Monoclinic Cs2Na3AgF6 from first principles

Cs2Na3AgF6 was built from CsNa2F3 (Immm; itself a constructed crystal) by replacing 25% of the Na by Li in an ordered pattern, then replacing Li by Ag.

How was it computed?
Structure relaxed by r2SCAN in our DFT code. Also run on that structure: the hybrid HSE06 (VASP). Relaxed separately: PBEsol (our DFT code).

Computing times, on virtual CPUs of a shared AMD EPYC server
Method | k-points | One run
r2SCAN (our DFT code) | 5×4×5 | 90 s on 1 CPU
PBEsol (our DFT code) | 5×4×5 | 59 s on 1 CPU
r2SCAN (our DFT code, second run) | 5×4×5 | 38 s on 1 CPU
TASK (VASP) | 5×4×5 | not given
HSE06 (VASP) | 3×3×3 | not given
DD-r2SCANH (our DFT code) | 3×3×3 | 59 s on 2 CPUs
HSE06+BSE (VASP) | 4×3×4 | not given
One run is the wall time to compute the 12-atom cell from scratch, at fixed geometry with those k-points, plus any analysis of its bands, orbitals and charges, which differs between methods. One run of DD-r2SCANH (our DFT code) leaves out the run for its permittivity. The time of a method with +BSE in its name includes its semilocal bands and screening, but not the run whose gap it borrows.

What does the calculation predict?
Property | r2SCAN | HSE06 | PBEsol
Band gap (eV) | 3.36 | 4.73 | 2.68
Formation energy (eV/atom) | −2.599 | n/a | −2.367
Volume per atom (Å³) | 17.77 | n/a | 17.64
Mean static permittivity | 6.7 | n/a | 7.8
Bulk modulus (GPa) | n/a | n/a | 37

In r2SCAN the gap is direct; the valence edge is mainly Ag d and F p. The hybrid DD-r2SCANH in our DFT code disagrees on the band gap, giving 7.84 eV. Local-orbital PBEsol in the program CP2K has no result, as its relaxation didn't settle in 14 steps. Excitons were added by the Bethe-Salpeter equation (HSE06+BSE, in VASP), on PBEsol bands moved rigidly to the gap of HSE06. In tests, such excitons' binding energies lay up to 35% above those of published calculations. The ions are held still. In a polar crystal their screening weakens the real binding, at times severalfold if it is well under 1 eV. In HSE06+BSE, the lowest direct exciton's binding energy is 2.22 eV. The binding energy counts from the smallest direct gap, and that exciton is dark or weak.

What is known of its stability?
At 0 K, r2SCAN finds no imaginary vibration at the zone centre.

Where are the atoms?
data_Cs2Na3AgF6
_symmetry_space_group_name_H-M 'C2'
_symmetry_Int_Tables_number 5
_cell_length_a 6.049
_cell_length_b 11.785
_cell_length_c 6.055
_cell_angle_alpha 90
_cell_angle_beta 98.93
_cell_angle_gamma 90
loop_
_atom_site_label
_atom_site_fract_x
_atom_site_fract_y
_atom_site_fract_z
F1 0 0.0106 0.5
F2 0 0.4982 0
F3 0.2429 0.2057 0.2417
F4 0.2553 0.7848 0.2415
Ag1 0 0.8155 0.5
Na1 0 0.3084 0
Na2 0 0.6881 0
Na3 0 0.196 0.5
Cs1 0 0.9973 0
Cs2 0 0.5049 0.5